Relaxed crystal structures

Sr3CdO4 (Cmmm), relaxed in r2SCAN:
{"group": "Cmmm", "cell": {"a": 7.091, "b": 10.097, "c": 3.584}, "sites": [["Sr", "2a", 0, 0, 0], ["Sr", "4f", 0.25, 0.25, 0.5], ["Cd", "2b", 0.5, 0, 0], ["O", "4h", 0.258, 0, 0.5], ["O", "4i", 0, 0.2511, 0]]}
